Relaxed structures: LaPtAlGe

A uniaxial stress strained LaPtAlGe along [010]. Positive strain is tensile. Indices refer to the conventional cell of the ordered crystal (Cmcm). The atoms and the rest of the lattice relaxed, so that the only stress is the imposed one.

LaPtAlGe (Cmcm), -2% uniaxial strain along [010], relaxed in r2SCAN (VASP):
{"group": "Cmcm", "cell": {"a": 4.364, "b": 17.621, "c": 4.362}, "sites": [["Al", "4c", 0, 0.2505, 0.75], ["Ge", "4c", 0, 0.4617, 0.25], ["La", "4c", 0, 0.1026, 0.25], ["Pt", "4c", 0, 0.3231, 0.25]]}

LaPtAlGe (Cmcm), -2% uniaxial strain along [010], relaxed in PBEsol (VASP):
{"group": "Cmcm", "cell": {"a": 4.316, "b": 17.501, "c": 4.344}, "sites": [["Al", "4c", 0, 0.2506, 0.25], ["Ge", "4c", 0, 0.4625, 0.75], ["La", "4c", 0, 0.1028, 0.75], ["Pt", "4c", 0, 0.3238, 0.75]]}

LaPtAlGe (Cmcm), -1% uniaxial strain along [010], relaxed in r2SCAN (VASP):
{"group": "Cmcm", "cell": {"a": 4.354, "b": 17.801, "c": 4.338}, "sites": [["Al", "4c", 0, 0.2504, 0.25], ["Ge", "4c", 0, 0.4613, 0.75], ["La", "4c", 0, 0.1025, 0.75], ["Pt", "4c", 0, 0.3235, 0.75]]}

LaPtAlGe (Cmcm), -1% uniaxial strain along [010], relaxed in PBEsol (VASP):
{"group": "Cmcm", "cell": {"a": 4.305, "b": 17.68, "c": 4.319}, "sites": [["Al", "4c", 0, 0.2504, 0.75], ["Ge", "4c", 0, 0.4621, 0.25], ["La", "4c", 0, 0.1026, 0.25], ["Pt", "4c", 0, 0.3242, 0.25]]}

LaPtAlGe (Cmcm), +1% uniaxial strain along [010], relaxed in r2SCAN (VASP):
{"group": "Cmcm", "cell": {"a": 4.34, "b": 18.161, "c": 4.284}, "sites": [["Al", "4c", 0, 0.25, 0.25], ["Ge", "4c", 0, 0.4608, 0.75], ["La", "4c", 0, 0.1021, 0.75], ["Pt", "4c", 0, 0.3243, 0.75]]}

LaPtAlGe (Cmcm), +1% uniaxial strain along [010], relaxed in PBEsol (VASP):
{"group": "Cmcm", "cell": {"a": 4.286, "b": 18.037, "c": 4.269}, "sites": [["Al", "4c", 0, 0.2501, 0.25], ["Ge", "4c", 0, 0.4616, 0.75], ["La", "4c", 0, 0.1022, 0.75], ["Pt", "4c", 0, 0.3251, 0.75]]}

LaPtAlGe (Cmcm), +2% uniaxial strain along [010], relaxed in r2SCAN (VASP):
{"group": "Cmcm", "cell": {"a": 4.339, "b": 18.341, "c": 4.251}, "sites": [["Al", "4c", 0, 0.2498, 0.25], ["Ge", "4c", 0, 0.4605, 0.75], ["La", "4c", 0, 0.1019, 0.75], ["Pt", "4c", 0, 0.3246, 0.75]]}

LaPtAlGe (Cmcm), +2% uniaxial strain along [010], relaxed in PBEsol (VASP):
{"group": "Cmcm", "cell": {"a": 4.282, "b": 18.216, "c": 4.239}, "sites": [["Al", "4c", 0, 0.2498, 0.75], ["Ge", "4c", 0, 0.4613, 0.25], ["La", "4c", 0, 0.1019, 0.25], ["Pt", "4c", 0, 0.3255, 0.25]]}

LaPtAlGe (Cmcm), +2% uniaxial strain along [010], other dimensions held, relaxed in r2SCAN (VASP):
{"group": "Cmcm", "cell": {"a": 4.346, "b": 18.341, "c": 4.313}, "sites": [["Al", "4c", 0, 0.2502, 0.25], ["Ge", "4c", 0, 0.4603, 0.75], ["La", "4c", 0, 0.1021, 0.75], ["Pt", "4c", 0, 0.3241, 0.75]]}

LaPtAlGe (Cmcm), +2% uniaxial strain along [010], other dimensions held, relaxed in PBEsol (VASP):
{"group": "Cmcm", "cell": {"a": 4.294, "b": 18.216, "c": 4.295}, "sites": [["Al", "4c", 0, 0.2503, 0.75], ["Ge", "4c", 0, 0.4612, 0.25], ["La", "4c", 0, 0.1022, 0.25], ["Pt", "4c", 0, 0.325, 0.25]]}
